Relaxed surfaces of AsBiS3 (Pnma)

Miller indices refer to the conventional cell with roughly a = 11.3 Å, b = 3.8 Å, c = 11.1 Å. A slab's termination, or an adsorbate's site, needn't be the most stable one. Unless it was free, the lattice is the bulk crystal's, which may come from another functional.

A (100) slab (4 As, 4 Bi and 12 S atoms), relaxed in r2SCAN:
20
Lattice="3.7604 0 0 0 10.9508 0 0 0 25.5822" pbc="T T F"
S 2.82 7.581 7.252
S 0.94 10.371 8.081
Bi 0.94 5.769 8.181
As 2.82 9.169 8.915
S 2.82 3.973 9.358
S 0.94 6.936 10.426
As 0.94 1.927 10.545
S 2.82 0.578 11.242
Bi 2.82 5.209 11.649
S 0.94 3.245 12.378
S 2.82 8.721 13.205
Bi 0.94 10.685 13.933
S 0.94 6.054 14.34
As 2.82 7.402 15.037
S 2.82 1.461 15.156
S 0.94 9.448 16.224
As 0.94 3.694 16.667
Bi 2.82 0.294 17.402
S 2.82 4.895 17.501
S 0.94 2.105 18.331

A (610) slab (24 As, 24 Bi and 72 S atoms), relaxed in r2SCAN with the first 60 atoms held:
120
Lattice="10.9508 0 0 0 25.5678 0 0 0 25.5427" pbc="T T F"
Bi 10.754 7.314 10.768
As 7.419 9.44 10.759
Bi 5.672 20.098 10.768
As 9.007 22.224 10.759
S 0.624 1.049 11.006
S 3.329 3.201 11.045
S 8.804 5.286 10.96
S 6.099 7.437 10.999
S 1.468 9.571 11.004
S 9.483 11.7 11.001
S 4.852 13.833 11.006
S 2.147 15.985 11.045
S 7.622 18.07 10.96
S 10.327 20.221 10.999
S 4.008 22.355 11.004
S 6.943 24.484 11.001
Bi 5.279 1.172 11.237
As 3.531 11.83 11.245
Bi 0.196 13.956 11.237
As 1.944 24.614 11.245
Bi 10.754 3.996 12.537
As 7.419 6.122 12.528
Bi 5.672 16.78 12.537
As 9.007 18.906 12.528
S 8.804 1.968 12.729
S 7.622 14.751 12.729
S 6.099 4.119 12.768
S 1.468 6.252 12.773
S 9.483 8.382 12.77
S 4.852 10.515 12.775
S 2.147 12.666 12.814
S 10.327 16.903 12.768
S 4.008 19.036 12.773
S 6.943 21.165 12.77
S 0.624 23.299 12.775
S 3.329 25.45 12.814
As 3.531 8.512 13.014
Bi 0.196 10.638 13.006
As 1.944 21.296 13.014
Bi 5.279 23.422 13.006
Bi 10.754 0.678 14.306
As 7.419 2.804 14.297
Bi 5.672 13.462 14.306
As 9.007 15.588 14.297
S 6.099 0.801 14.536
S 1.468 2.934 14.542
S 9.483 5.063 14.539
S 4.852 7.197 14.544
S 7.622 11.433 14.497
S 10.327 13.585 14.536
S 4.008 15.718 14.542
S 6.943 17.847 14.539
S 0.624 19.981 14.544
S 8.804 24.217 14.497
S 2.147 9.348 14.583
S 3.329 22.132 14.583
As 3.531 5.194 14.783
Bi 0.196 7.32 14.775
As 1.944 17.977 14.783
Bi 5.279 20.104 14.775
S 3.613 3.794 7.337
S 1.862 16.578 7.337
Bi 5.865 1.369 7.481
S 8.767 12.14 7.461
Bi 10.561 14.153 7.481
S 7.66 24.924 7.461
S 10.853 0.552 7.594
S 5.573 13.336 7.594
As 1.763 5.077 7.661
As 3.713 17.861 7.661
S 4.173 0.176 9.046
As 1.352 1.801 8.954
S 0.275 3.78 8.986
Bi 10.625 10.624 9.023
S 1.303 12.96 9.046
As 4.123 14.585 8.954
S 5.2 16.563 8.986
Bi 5.801 23.408 9.023
S 2.569 6.494 9.144
As 7.071 12.585 9.085
S 2.907 19.278 9.144
As 9.355 25.369 9.085
S 8.826 8.584 9.161
S 6.098 10.517 9.186
S 7.6 21.368 9.161
S 10.328 23.301 9.186
S 6.795 2.715 9.325
S 9.631 15.499 9.325
Bi 4.661 4.724 9.59
Bi 0.814 17.508 9.59
Bi 6.289 9.91 15.953
Bi 10.137 22.694 15.953
S 4.156 11.919 16.217
S 1.319 24.703 16.217
S 4.853 4.117 16.356
S 2.125 6.05 16.382
S 8.382 8.14 16.399
S 0.623 16.901 16.356
S 3.351 18.834 16.382
S 8.044 20.924 16.399
S 9.648 1.674 16.497
As 3.88 2.049 16.457
Bi 0.326 4.01 16.52
S 6.778 14.458 16.497
As 1.595 14.833 16.457
Bi 5.149 16.794 16.52
As 6.828 0.049 16.588
S 10.675 10.854 16.557
As 9.599 12.833 16.588
S 5.751 23.638 16.557
S 5.377 1.298 17.948
As 9.188 9.557 17.882
S 0.098 14.082 17.948
As 7.238 22.341 17.882
Bi 0.39 0.481 18.061
S 2.184 2.494 18.082
Bi 5.086 13.265 18.061
S 3.291 15.278 18.082
S 7.338 10.84 18.205
S 9.088 23.624 18.205
